Relaxed point defects in Cu4Ti3O8 (R-3m)

Each is one defect in a periodic cell, named by the atoms that it adds and removes. Nearby atoms may have rearranged, and its site needn't be the most stable one. Unless it was free, the lattice is the bulk crystal's, which may come from another functional.

Cu in place of one O atom (Cu25O47Ti18, charge -1), loosely relaxed in r2SCAN:
90
Lattice="2.9918 8.6365 -5.6779 8.9753 1.7273 5.6779 8.9753 -1.7273 -5.6779" pbc="T T T"
Cu 11.853 6.609 -10.98
Ti 12.015 5.088 -8.798
Ti 10.307 7.585 -8.539
Ti 13.58 7.753 -8.208
O 10.647 6.025 -7.627
O 13.266 6.046 -7.592
O 8.974 3.283 -7.505
O 11.978 3.403 -7.52
O 7.326 6.151 -7.471
Cu 10.464 5.995 -5.78
Cu 10.823 0.867 -5.729
Cu 8.974 3.436 -5.693
Cu 11.96 3.424 -5.705
Cu 7.523 6.044 -5.672
Cu 13.43 6.127 -5.742
Cu 16.462 6.101 -5.668
Cu 8.971 8.552 -5.676
Cu 12.031 8.571 -5.742
Cu 17.985 8.575 -5.667
Cu 14.857 8.527 -5.637
Cu 9.019 0.155 -4.298
O 7.236 0.828 -3.944
O 10.743 0.904 -3.876
O 5.995 3.41 -3.865
O 11.992 3.486 -3.887
O 8.977 3.568 -3.872
O 14.958 3.648 -3.909
O 19.52 5.829 -3.907
O 4.451 5.866 -3.889
O 7.615 5.969 -3.864
O 10.325 5.958 -3.946
O 13.608 6.021 -3.911
O 16.331 6.03 -3.861
O 8.996 8.617 -3.87
O 11.976 8.799 -3.908
O 17.814 8.766 -3.879
O 13.434 0.858 -3.844
O 14.903 8.675 -3.832
O 5.994 8.846 -3.784
Ti 16.486 4.38 -2.955
Ti 7.48 4.349 -2.913
Ti 10.495 4.396 -2.923
Ti 13.477 4.398 -2.899
Ti 4.47 4.223 -2.803
Ti 1.506 4.257 -2.8
Ti 10.509 9.491 -2.828
Ti 6.063 1.717 -2.746
Ti 11.989 1.803 -2.724
Ti 8.951 6.939 -2.726
Ti 14.95 6.967 -2.743
O 8.934 -0.187 -1.914
O 16.519 2.703 -1.859
O 14.99 -0.182 -1.795
O 5.955 -0.028 -1.799
O 1.375 2.623 -1.8
O 4.618 2.626 -1.781
O 7.382 2.636 -1.792
O 10.627 2.696 -1.776
O 13.379 2.771 -1.795
O 6.007 4.987 -1.828
O 11.95 5.078 -1.849
O 8.987 5.166 -1.821
O 14.967 5.207 -1.826
O 7.625 7.849 -1.803
O 10.392 7.814 -1.833
O 13.539 7.851 -1.805
O 2.947 -0.13 -1.729
O 12.125 0.086 -1.744
Cu 16.137 2.623 -0.098
Cu 4.542 2.63 0.029
Cu 7.501 2.627 0.028
Cu 10.451 2.637 0.04
Cu 13.443 2.714 0.027
Cu 9.01 5.078 -0.006
Cu 11.952 5.128 -0.021
Cu 14.953 5.109 -0.009
Cu 5.987 5.155 -0.027
Cu 10.568 7.8 -0.023
Cu 13.348 7.878 -0.001
Cu 2.931 0.045 0.084
O 7.598 2.506 1.84
O 13.53 2.553 1.843
O 8.979 5.134 1.81
O 11.993 5.275 1.801
O 10.296 2.524 1.856
Ti 4.56 0.969 2.741
Ti 13.334 0.988 2.828
Ti 10.4 0.897 2.87
Ti 8.901 3.424 2.961
O 8.936 1.72 3.989

Cu in place of one O atom (Cu25O47Ti18, charge +2, atomic moments summing to 0.8 μB), loosely relaxed in r2SCAN:
90
Lattice="2.9918 8.6365 -5.6779 8.9753 1.7273 5.6779 8.9753 -1.7273 -5.6779" pbc="T T T"
O 11.973 6.838 -9.524
Ti 11.878 5.072 -8.599
Ti 10.365 7.625 -8.624
Ti 10.427 2.536 -8.367
Ti 13.444 7.57 -8.277
O 8.935 3.243 -7.485
O 11.957 3.398 -7.467
O 10.582 6.095 -7.514
O 7.443 6.207 -7.49
O 13.318 5.98 -7.439
Cu 9.122 -1.543 -5.668
Cu 7.636 0.814 -5.682
Cu 9.019 3.33 -5.666
Cu 6.016 3.481 -5.665
Cu 14.901 3.477 -5.681
Cu 4.563 5.992 -5.67
Cu 16.463 6.046 -5.721
Cu 7.513 6.104 -5.673
Cu 10.431 6.107 -5.706
Cu 9.098 8.555 -5.687
Cu 11.956 8.603 -5.68
Cu 11.946 3.277 -5.645
Cu 13.485 6.085 -5.641
Cu 10.309 0.941 -5.548
O 13.207 0.861 -3.897
O 8.971 3.622 -3.858
O 14.891 3.626 -3.864
O 4.344 5.94 -3.865
O 16.39 5.935 -3.903
O 19.531 5.903 -3.852
O 7.606 6.018 -3.861
O 10.336 6.035 -3.892
O 14.991 8.636 -3.87
O 8.964 8.661 -3.883
O 11.883 8.73 -3.852
O 17.915 8.812 -3.941
O 5.84 8.889 -3.91
O 7.469 0.786 -3.843
O 6.013 3.45 -3.849
O 12.032 3.506 -3.835
O 13.633 6.087 -3.835
Cu 9.278 1.531 -3.361
Ti 10.486 4.436 -2.99
Ti 4.432 4.251 -2.94
Ti 13.457 4.548 -2.868
Ti 13.366 9.271 -2.86
Ti 4.373 -0.682 -2.813
Ti 16.406 4.111 -2.825
Ti 7.421 4.465 -2.819
Ti 15.255 6.907 -2.84
Ti 6.066 1.754 -2.704
Ti 8.956 6.985 -2.73
Ti 12.2 1.852 -2.622
O 10.531 2.492 -1.992
O 14.837 -0.091 -1.885
O 7.531 7.911 -1.869
O 2.926 -0.107 -1.843
O 9.007 -0.134 -1.839
O 6.007 -0.018 -1.818
O 11.933 0.028 -1.848
O 1.38 2.589 -1.807
O 16.591 2.581 -1.833
O 4.668 2.659 -1.797
O 7.466 2.679 -1.833
O 5.976 5.032 -1.806
O 11.901 5.023 -1.806
O 9 5.227 -1.82
O 15.021 5.201 -1.806
O 13.662 7.801 -1.798
O 10.291 7.914 -1.779
O 13.44 2.783 -1.729
Cu 14.827 0.039 -0.071
Cu 10.373 2.41 -0.135
Cu 11.953 0.005 -0.019
Cu 2.832 0.184 -0.047
Cu 4.345 2.639 -0.021
Cu 7.574 2.614 -0.018
Cu 9.068 5.207 -0.008
Cu 11.913 5.196 0
Cu 10.386 7.732 0.024
Cu 13.546 2.671 0.065
O 10.358 2.417 1.703
O 7.61 2.517 1.797
O 8.998 5.127 1.808
O 11.946 5.285 1.817
O 13.67 2.602 1.856
Ti 4.43 0.868 2.657
Ti 9.144 3.359 2.714
Ti 7.412 0.993 2.906
O 8.998 1.705 3.863

Cu in place of one O atom (Cu25O47Ti18, charge +4, atomic moments summing to 1 μB), loosely relaxed in r2SCAN:
90
Lattice="2.9918 8.6365 -5.6779 8.9753 1.7273 5.6779 8.9753 -1.7273 -5.6779" pbc="T T T"
O 12.01 6.885 -9.522
Ti 10.375 7.683 -8.663
Ti 11.811 5.096 -8.618
Ti 10.413 2.529 -8.388
Ti 13.488 7.499 -8.239
O 8.944 3.242 -7.465
O 11.934 3.436 -7.491
O 7.483 6.202 -7.513
O 10.594 6.184 -7.525
O 13.307 5.942 -7.406
Cu 9.084 -1.631 -5.673
Cu 10.45 0.697 -5.674
Cu 7.693 0.838 -5.655
Cu 12.015 3.38 -5.661
Cu 5.996 3.513 -5.667
Cu 14.898 3.488 -5.686
Cu 4.55 6.006 -5.681
Cu 16.448 6.01 -5.741
Cu 7.576 6.054 -5.701
Cu 10.433 6.122 -5.721
Cu 9.108 8.564 -5.711
Cu 9.001 3.31 -5.647
Cu 13.458 6.045 -5.613
O 17.954 8.864 -3.983
O 13.138 0.868 -3.903
O 5.988 3.466 -3.852
O 14.908 3.616 -3.864
O 7.627 5.937 -3.892
O 16.399 5.922 -3.916
O 19.49 5.926 -3.862
O 4.313 6.002 -3.879
O 10.323 5.974 -3.915
O 8.955 8.632 -3.911
O 15.015 8.629 -3.874
O 11.878 8.726 -3.882
O 5.791 8.943 -3.922
O 7.53 0.869 -3.826
O 9.015 3.43 -3.821
O 12.043 3.449 -3.831
O 13.641 6.094 -3.821
Ti 4.418 4.321 -2.998
Ti 10.521 4.421 -2.967
Cu 9.053 1.685 -2.901
Ti 13.486 4.534 -2.904
Ti 15.274 6.893 -2.857
Ti 13.386 9.249 -2.876
Ti 4.374 -0.718 -2.785
Ti 16.42 4.102 -2.794
Ti 7.382 4.45 -2.78
Ti 8.943 6.955 -2.762
Ti 5.927 1.792 -2.698
Ti 12.264 1.847 -2.56
O 14.823 -0.105 -1.918
O 9.087 -0.011 -1.91
O 10.559 2.49 -1.936
O 7.503 7.885 -1.904
O 2.936 -0.124 -1.835
O 6.019 0.01 -1.84
O 11.953 0.011 -1.836
O 1.408 2.585 -1.849
O 16.621 2.575 -1.798
O 4.605 2.717 -1.796
O 7.406 2.681 -1.799
O 11.909 4.998 -1.818
O 5.959 5.068 -1.818
O 9.001 5.191 -1.838
O 15.027 5.2 -1.811
O 13.676 7.798 -1.803
O 10.273 7.88 -1.8
O 13.501 2.789 -1.709
Cu 14.867 0.081 -0.11
Cu 10.458 2.438 -0.085
Cu 8.992 0.044 -0.044
Cu 11.97 0.008 -0.014
Cu 2.814 0.172 -0.047
Cu 7.49 2.645 0.019
Cu 4.303 2.675 -0.019
Cu 9.002 5.196 -0.017
Cu 11.931 5.18 -0.013
Cu 10.368 7.73 0.006
Cu 13.499 2.691 0.086
O 10.366 2.403 1.731
O 7.6 2.513 1.821
O 8.978 5.127 1.801
O 11.936 5.326 1.795
O 13.647 2.607 1.869
Ti 4.474 0.856 2.679
Ti 9.128 3.353 2.697
Ti 7.437 0.938 2.869
O 8.995 1.673 3.85

Cu in place of one Ti atom (Cu25O48Ti17, charge -3), loosely relaxed in r2SCAN:
90
Lattice="2.9918 8.6365 -5.6779 8.9753 1.7273 5.6779 8.9753 -1.7273 -5.6779" pbc="T T T"
O 11.951 6.9 -9.584
Ti 11.999 5.193 -8.48
O 13.374 6.144 -7.578
O 9.031 3.318 -7.457
O 11.972 3.462 -7.475
O 10.626 6.13 -7.493
O 7.487 6.215 -7.369
Cu 13.415 6.058 -5.772
Cu 7.499 0.914 -5.661
Cu 10.503 0.867 -5.734
Cu 11.976 3.496 -5.665
Cu 10.473 6.046 -5.682
Cu 16.517 6.046 -5.705
Cu 8.962 8.587 -5.7
Cu 6.008 3.321 -5.615
Cu 14.954 3.39 -5.611
Cu 8.963 3.457 -5.643
Cu 7.542 6.049 -5.586
O 13.464 5.893 -3.988
O 14.985 8.791 -3.972
O 10.594 0.809 -3.926
O 13.344 0.797 -3.877
O 11.949 3.454 -3.861
O 16.442 5.849 -3.927
O 10.32 5.962 -3.872
O 19.61 5.985 -3.87
O 8.967 8.627 -3.889
O 6.007 8.796 -3.934
O 11.909 8.779 -3.909
O 17.989 8.795 -3.884
O 7.379 0.804 -3.845
O 6.004 3.473 -3.818
O 8.931 3.61 -3.829
O 14.945 3.583 -3.806
O 4.382 5.962 -3.846
O 7.573 5.951 -3.782
Ti 10.469 -0.812 -2.993
Ti 5.91 1.693 -2.873
Ti 19.415 4.332 -2.866
Ti 13.483 4.485 -2.881
Ti 8.958 6.898 -2.875
Ti 13.503 9.394 -2.882
Ti 7.48 -0.839 -2.841
Ti 12.05 1.763 -2.81
Ti 4.483 4.322 -2.841
Ti 10.468 4.289 -2.846
Ti 16.414 4.425 -2.806
Cu 14.968 6.913 -2.818
Ti 16.429 9.345 -2.807
Ti 7.48 9.494 -2.843
Ti 10.495 9.497 -2.828
Ti 7.478 4.277 -2.696
O 9.019 -0.154 -1.859
O 3.001 -0.122 -1.879
O 11.944 -0.016 -1.867
O 1.416 2.674 -1.859
O 14.929 -0.156 -1.825
O 6.004 0.002 -1.825
O 13.302 2.616 -1.799
O 16.642 2.645 -1.786
O 4.608 2.659 -1.81
O 7.358 2.651 -1.763
O 10.575 2.651 -1.84
O 5.958 5.024 -1.75
O 11.926 5.025 -1.804
O 8.993 5.188 -1.777
O 10.309 7.838 -1.815
O 7.586 7.858 -1.839
O 13.475 7.974 -1.756
O 14.931 5.029 -1.714
Cu 2.996 0.066 -0.073
Cu 11.933 0.119 -0.069
Cu 8.988 -0.002 -0.046
Cu 14.959 -0.001 -0.014
Cu 10.45 2.542 -0.023
Cu 4.488 2.59 -0.005
Cu 7.45 2.596 0.046
Cu 13.464 2.593 -0.003
Cu 8.982 5.222 0.027
Cu 11.962 5.179 0.005
Cu 10.47 7.778 -0.003
Cu 13.396 7.775 0.02
Cu 11.955 10.317 -0.034
O 10.28 2.54 1.779
O 13.628 2.57 1.793
O 8.984 5.188 1.827
O 11.995 5.342 1.816
O 7.56 2.512 1.85
Ti 8.979 3.458 2.839
O 8.964 1.721 3.842

Cu in place of one Ti atom (Cu25O48Ti17, charge -2, atomic moments summing to 1 μB), loosely relaxed in r2SCAN:
90
Lattice="2.9918 8.6365 -5.6779 8.9753 1.7273 5.6779 8.9753 -1.7273 -5.6779" pbc="T T T"
O 11.95 6.899 -9.572
Ti 11.998 5.202 -8.452
Ti 16.454 7.735 -8.458
O 9.01 3.308 -7.469
O 11.971 3.459 -7.497
O 10.612 6.131 -7.494
O 13.359 6.132 -7.53
O 7.389 6.158 -7.445
Cu 10.507 0.866 -5.743
Cu 11.969 3.434 -5.692
Cu 8.953 3.463 -5.655
Cu 10.474 6.04 -5.686
Cu 13.516 6.093 -5.714
Cu 16.439 6.051 -5.651
Cu 7.501 0.903 -5.647
Cu 6.021 3.355 -5.613
Cu 7.437 6.011 -5.64
O 14.998 8.873 -3.974
O 10.596 0.794 -3.932
O 13.353 0.766 -3.876
O 11.967 3.454 -3.884
O 13.559 5.947 -3.909
O 4.361 5.979 -3.888
O 10.339 5.955 -3.876
O 19.591 5.988 -3.872
O 8.967 8.633 -3.865
O 6.009 8.776 -3.9
O 11.928 8.786 -3.898
O 17.973 8.809 -3.864
O 7.376 0.813 -3.829
O 6.008 3.475 -3.82
O 8.928 3.613 -3.841
O 14.945 3.576 -3.832
O 16.352 5.903 -3.847
O 7.589 5.965 -3.827
Ti 10.471 -0.817 -2.988
Ti 12.071 1.744 -2.855
Ti 4.474 4.339 -2.898
Ti 13.475 4.44 -2.872
Ti 19.406 4.354 -2.883
Ti 8.976 6.887 -2.912
Ti 13.506 9.452 -2.905
Ti 7.483 -0.824 -2.841
Ti 5.906 1.709 -2.835
Ti 10.457 4.258 -2.848
Ti 16.399 4.359 -2.786
Cu 14.966 6.914 -2.838
Ti 16.435 9.395 -2.804
Ti 10.499 9.492 -2.815
Ti 7.474 4.296 -2.696
O 2.996 -0.116 -1.853
O 11.942 -0.014 -1.861
O 10.583 2.638 -1.857
O 1.404 2.676 -1.869
O 9.02 -0.158 -1.848
O 14.937 -0.158 -1.806
O 5.989 0.002 -1.8
O 13.298 2.603 -1.803
O 16.631 2.638 -1.778
O 4.604 2.684 -1.812
O 7.358 2.672 -1.757
O 5.952 5.046 -1.785
O 11.937 5.011 -1.823
O 8.998 5.192 -1.789
O 7.609 7.835 -1.796
O 10.327 7.837 -1.82
O 13.567 7.918 -1.835
O 14.919 4.952 -1.706
Cu 11.93 0.098 -0.066
Cu 2.985 0.041 -0.042
Cu 5.976 0.014 0.007
Cu 8.996 -0.006 -0.035
Cu 14.969 0.014 0.004
Cu 4.49 2.587 -0.006
Cu 10.446 2.554 -0.038
Cu 13.466 2.597 0.001
Cu 5.984 5.143 0.035
Cu 8.974 5.214 0.019
Cu 11.948 5.168 -0.013
Cu 10.471 7.777 -0.007
Cu 13.478 7.77 -0.032
Cu 11.962 10.324 -0.024
Cu 7.447 2.598 0.055
O 10.291 2.547 1.77
O 13.633 2.583 1.804
O 8.956 5.195 1.82
O 11.982 5.34 1.796
O 7.569 2.513 1.859
Ti 8.984 3.458 2.843
O 8.991 1.717 3.851

Ti in place of one O atom (Cu24O47Ti19, charge +2), loosely relaxed in r2SCAN:
90
Lattice="2.9918 8.6365 -5.6779 8.9753 1.7273 5.6779 8.9753 -1.7273 -5.6779" pbc="T T T"
Cu 11.996 6.962 -11.026
Ti 11.927 5.154 -8.71
Ti 10.469 7.599 -8.748
Ti 13.495 7.596 -8.746
Ti 10.458 2.546 -8.438
Ti 7.481 7.691 -8.445
O 10.612 6.118 -7.586
O 13.306 6.125 -7.604
O 8.958 3.325 -7.502
O 11.972 3.457 -7.481
O 7.34 6.051 -7.547
Cu 7.586 5.896 -5.752
Cu 10.457 6.009 -5.772
Cu 13.419 6.034 -5.775
Cu 11.997 8.583 -5.757
Cu 10.391 0.681 -5.657
Cu 6.03 3.418 -5.669
Cu 8.935 3.471 -5.687
Cu 11.977 3.47 -5.665
Cu 16.366 5.993 -5.725
Cu 14.859 8.521 -5.712
Cu 9.099 8.558 -5.707
O 17.889 8.776 -3.95
O 4.422 5.912 -3.915
O 7.643 5.909 -3.93
O 10.346 5.913 -3.944
O 13.545 5.912 -3.931
O 16.269 5.947 -3.915
O 19.55 5.882 -3.907
O 9 8.61 -3.892
O 14.949 8.638 -3.898
O 6.076 8.765 -3.933
O 11.985 8.78 -3.932
O 13.315 0.809 -3.844
O 7.477 0.907 -3.833
O 10.474 0.903 -3.827
O 5.984 3.413 -3.841
O 8.983 3.416 -3.831
O 11.967 3.407 -3.84
O 14.941 3.542 -3.845
Ti 4.422 4.33 -2.908
Ti 13.522 4.307 -2.91
Ti 7.399 4.437 -2.85
Ti 10.561 4.434 -2.863
Ti 16.487 4.385 -2.904
Ti 14.842 6.924 -2.866
Ti 10.553 9.466 -2.888
Ti 5.834 1.688 -2.774
Ti 8.972 1.701 -2.834
Ti 12.094 1.688 -2.756
Ti 9 6.928 -2.816
Ti 7.535 9.49 -2.8
O 8.983 -0.055 -1.951
O 7.613 7.794 -1.855
O 13.572 7.843 -1.853
O 3.011 -0.166 -1.841
O 14.978 -0.185 -1.849
O 6.024 -0.064 -1.844
O 11.946 -0.062 -1.849
O 7.499 2.573 -1.814
O 10.453 2.575 -1.819
O 1.357 2.652 -1.78
O 4.656 2.671 -1.756
O 13.293 2.658 -1.75
O 16.538 2.689 -1.801
O 6.021 5.009 -1.79
O 11.94 4.997 -1.789
O 8.987 5.167 -1.835
O 14.928 5.189 -1.82
O 10.367 7.804 -1.842
Cu 15.118 0.006 -0.06
Cu 2.849 0.003 -0.043
Cu 16.47 2.519 0.003
Cu 7.522 2.602 0.031
Cu 4.554 2.667 0.045
Cu 10.424 2.652 0.033
Cu 9.016 5.042 -0.007
Cu 5.961 5.074 0.026
Cu 11.927 5.057 0.034
Cu 10.562 7.801 -0.029
Cu 13.425 7.849 -0.041
Cu 13.403 2.659 0.056
O 7.603 2.516 1.844
O 13.606 2.524 1.843
O 10.325 2.555 1.843
O 8.971 5.153 1.821
O 11.978 5.273 1.845
Ti 10.478 0.954 2.787
Ti 8.875 3.442 2.967
O 8.975 1.688 3.925

Ti in place of one O atom (Cu24O47Ti19, charge +4), loosely relaxed in r2SCAN:
90
Lattice="2.9918 8.6365 -5.6779 8.9753 1.7273 5.6779 8.9753 -1.7273 -5.6779" pbc="T T T"
O 11.929 6.841 -9.547
Ti 11.808 5.095 -8.562
Ti 10.359 7.645 -8.617
Ti 13.515 7.51 -8.496
Ti 10.484 2.456 -8.328
O 8.983 3.292 -7.489
O 11.986 3.433 -7.468
O 7.412 6.184 -7.51
O 10.567 6.177 -7.479
O 13.295 6.078 -7.435
Cu 9.079 -1.615 -5.685
Cu 7.576 0.896 -5.703
Cu 9.029 3.309 -5.673
Cu 6.03 3.435 -5.673
Cu 16.448 6.03 -5.692
Cu 4.507 6.072 -5.702
Cu 7.575 6.079 -5.7
Cu 10.478 6.108 -5.666
Cu 9.029 8.535 -5.709
Cu 11.912 3.263 -5.649
Cu 13.406 6.129 -5.622
Cu 10.343 0.913 -5.332
O 17.947 8.835 -3.966
O 13.289 0.788 -3.901
O 7.46 0.865 -3.856
O 6.006 3.464 -3.854
O 14.96 3.602 -3.863
O 4.325 6.013 -3.879
O 7.644 5.953 -3.888
O 10.36 5.971 -3.859
O 16.32 5.985 -3.876
O 8.984 8.586 -3.894
O 14.978 8.636 -3.916
O 5.942 8.779 -3.945
O 11.916 8.763 -3.94
O 8.996 3.476 -3.834
O 12.013 3.468 -3.841
O 19.528 5.92 -3.835
O 13.587 6.011 -3.82
Ti 8.967 1.721 -2.98
Ti 4.467 4.374 -2.986
Ti 16.525 4.34 -2.94
Ti 10.587 4.442 -2.874
Ti 13.539 4.399 -2.923
Ti 7.508 9.453 -2.912
Ti 5.838 1.759 -2.758
Ti 12.193 1.756 -2.756
Ti 7.411 4.49 -2.833
Ti 15.01 6.94 -2.727
Ti 9.033 6.959 -2.687
O 9.064 0.033 -1.98
O 2.966 -0.098 -1.888
O 14.896 -0.146 -1.898
O 11.92 -0.018 -1.904
O 10.482 2.471 -1.94
O 7.519 2.572 -1.867
O 5.989 0.002 -1.845
O 4.628 2.711 -1.795
O 13.385 2.678 -1.778
O 16.573 2.669 -1.843
O 6.001 5.033 -1.799
O 11.946 4.975 -1.758
O 9.006 5.166 -1.812
O 15.002 5.186 -1.81
O 7.567 7.842 -1.842
O 10.345 7.881 -1.786
O 13.623 7.893 -1.834
O 1.353 2.608 -1.668
Cu 9.017 0.023 -0.097
Cu 11.896 -0.02 -0.065
Cu 14.912 0.052 -0.096
Cu 2.881 0.153 -0.086
Cu 10.434 2.5 -0.054
Cu 4.351 2.617 -0.019
Cu 7.569 2.608 -0.016
Cu 13.48 2.643 0.022
Cu 6.033 5.146 0.013
Cu 9.047 5.135 0.014
Cu 11.966 5.139 0.049
Cu 10.386 7.737 0.03
O 7.594 2.537 1.803
O 10.311 2.52 1.772
O 13.627 2.588 1.816
O 9.047 5.144 1.832
O 11.968 5.307 1.856
Ti 10.422 0.839 2.671
Ti 7.467 0.93 2.761
Ti 13.36 0.923 2.861
Ti 8.963 3.444 2.931
O 8.969 1.69 3.846

Ti in place of one O atom (Cu24O47Ti19, charge +6), loosely relaxed in r2SCAN:
90
Lattice="2.9918 8.6365 -5.6779 8.9753 1.7273 5.6779 8.9753 -1.7273 -5.6779" pbc="T T T"
O 12.035 6.872 -9.525
Ti 11.783 5.09 -8.612
Ti 10.44 7.678 -8.641
Ti 7.482 7.698 -8.433
Ti 10.376 2.524 -8.301
Ti 13.575 7.402 -8.306
O 8.908 3.361 -7.464
O 11.941 3.463 -7.465
O 7.404 6.101 -7.492
O 10.591 6.226 -7.501
O 13.31 5.919 -7.388
Cu 7.438 1.012 -5.667
Cu 6.056 3.42 -5.669
Cu 14.895 3.444 -5.679
Cu 7.563 6.029 -5.684
Cu 10.409 6.085 -5.696
Cu 16.398 6.087 -5.702
Cu 5.972 8.434 -5.662
Cu 9.017 8.561 -5.711
Cu 14.956 8.602 -5.704
Cu 8.855 3.477 -5.648
Cu 12.096 3.465 -5.641
Cu 13.389 6.043 -5.588
O 11.939 8.804 -3.95
O 17.998 8.857 -3.96
O 13.205 0.838 -3.875
O 5.978 3.475 -3.851
O 14.909 3.653 -3.881
O 10.319 5.947 -3.886
O 4.292 5.993 -3.896
O 7.616 5.999 -3.873
O 16.247 6.038 -3.893
O 8.991 8.579 -3.893
O 14.992 8.648 -3.884
O 5.894 8.791 -3.882
O 7.546 0.954 -3.808
O 8.962 3.386 -3.789
O 11.995 3.391 -3.811
O 19.47 5.926 -3.838
O 13.497 6.063 -3.786
Ti 4.399 4.382 -2.97
Ti 16.457 4.441 -2.965
Ti 5.816 1.725 -2.895
Ti 10.559 4.448 -2.897
Ti 13.499 4.424 -2.927
Ti 7.355 4.534 -2.85
Ti 8.99 6.958 -2.661
Ti 14.877 6.973 -2.718
Ti 12.281 1.792 -2.592
Ti 8.809 1.864 -2.609
O 9.134 0.038 -1.987
O 14.88 -0.162 -1.884
O 6.038 0.012 -1.858
O 11.946 -0.014 -1.851
O 10.512 2.458 -1.904
O 3.042 -0.13 -1.832
O 4.647 2.658 -1.781
O 16.473 2.74 -1.803
O 5.951 5.045 -1.81
O 8.969 5.153 -1.814
O 14.932 5.223 -1.808
O 7.554 7.865 -1.849
O 10.355 7.855 -1.788
O 13.587 7.965 -1.824
O 7.417 2.642 -1.739
O 1.215 2.669 -1.674
O 13.498 2.739 -1.738
O 11.893 4.955 -1.747
Cu 2.868 1.819 -1.599
Cu 9.08 0.039 -0.097
Cu 14.966 0.028 -0.083
Cu 10.46 2.539 -0.013
Cu 13.529 2.618 0.047
Cu 9.027 5.152 0.02
Cu 10.383 7.732 0.027
Cu 13.424 7.87 -0.027
Cu 12.033 10.218 -0.005
Cu 4.627 2.743 0.053
Cu 7.411 2.657 0.093
Cu 11.863 5.09 0.073
O 13.566 2.523 1.835
O 10.311 2.595 1.814
O 8.951 5.191 1.844
O 7.529 2.529 1.879
O 11.927 5.29 1.887
Ti 10.442 0.934 2.625
Ti 4.548 0.848 2.723
Ti 7.502 0.875 2.815
Ti 8.791 3.506 2.985
O 8.965 1.705 3.854

Ti in place of one O atom (Cu24O47Ti19, charge +3, atomic moments summing to 0.9 μB), loosely relaxed in r2SCAN:
90
Lattice="2.9918 8.6365 -5.6779 8.9753 1.7273 5.6779 8.9753 -1.7273 -5.6779" pbc="T T T"
Cu 12.028 6.928 -10.995
Ti 11.877 5.13 -8.711
Ti 10.453 7.585 -8.731
Ti 13.572 7.614 -8.69
Ti 10.458 2.519 -8.446
Ti 7.477 7.677 -8.446
O 10.616 6.115 -7.554
O 13.294 6.153 -7.63
O 8.966 3.315 -7.508
O 11.956 3.442 -7.5
O 7.329 6.053 -7.536
Cu 13.398 6.047 -5.788
Cu 10.44 0.748 -5.66
Cu 7.498 0.841 -5.673
Cu 8.951 3.44 -5.69
Cu 11.959 3.456 -5.685
Cu 7.556 5.935 -5.737
Cu 10.45 6.026 -5.75
Cu 16.366 6.008 -5.718
Cu 14.864 8.54 -5.707
Cu 9.105 8.559 -5.706
Cu 12.009 8.562 -5.749
O 11.965 3.414 -3.858
O 14.944 3.555 -3.855
O 4.407 5.907 -3.903
O 7.632 5.912 -3.917
O 10.334 5.917 -3.931
O 13.535 5.927 -3.941
O 19.533 5.873 -3.914
O 16.264 5.959 -3.908
O 9.008 8.605 -3.888
O 14.941 8.639 -3.891
O 6.08 8.792 -3.945
O 11.995 8.78 -3.921
O 17.893 8.773 -3.947
O 13.337 0.809 -3.846
O 7.484 0.905 -3.831
O 10.486 0.898 -3.825
O 5.98 3.411 -3.848
O 8.979 3.401 -3.833
Ti 4.421 4.322 -2.915
Ti 13.519 4.313 -2.932
Ti 7.394 4.429 -2.858
Ti 10.549 4.431 -2.869
Ti 16.482 4.406 -2.904
Ti 10.562 9.462 -2.893
Ti 5.822 1.676 -2.785
Ti 8.967 1.695 -2.81
Ti 12.116 1.704 -2.781
Ti 8.999 6.929 -2.799
Ti 14.815 6.926 -2.847
Ti 7.568 9.499 -2.791
O 8.993 -0.065 -1.952
O 3.015 -0.155 -1.849
O 14.994 -0.183 -1.844
O 6.015 -0.067 -1.844
O 11.978 -0.045 -1.845
O 1.356 2.633 -1.785
O 7.507 2.563 -1.821
O 10.457 2.559 -1.829
O 4.657 2.666 -1.76
O 13.304 2.668 -1.77
O 16.534 2.69 -1.8
O 6.015 4.999 -1.797
O 11.932 4.983 -1.798
O 8.981 5.16 -1.833
O 14.92 5.189 -1.83
O 7.605 7.806 -1.85
O 10.362 7.794 -1.845
O 13.561 7.853 -1.839
Cu 2.859 0.016 -0.055
Cu 15.118 -0.003 -0.052
Cu 7.513 2.585 0.03
Cu 10.443 2.62 0.026
Cu 4.577 2.658 0.043
Cu 13.424 2.658 0.036
Cu 11.923 5.045 0.026
Cu 5.975 5.087 0.016
Cu 9.002 5.054 -0.003
Cu 14.978 5.122 -0.002
Cu 10.559 7.802 -0.033
Cu 13.417 7.855 -0.028
O 7.597 2.501 1.844
O 13.61 2.516 1.827
O 10.316 2.552 1.837
O 8.959 5.148 1.825
O 11.974 5.264 1.836
Ti 10.483 0.968 2.789
Ti 8.86 3.443 2.971
O 8.971 1.695 3.944
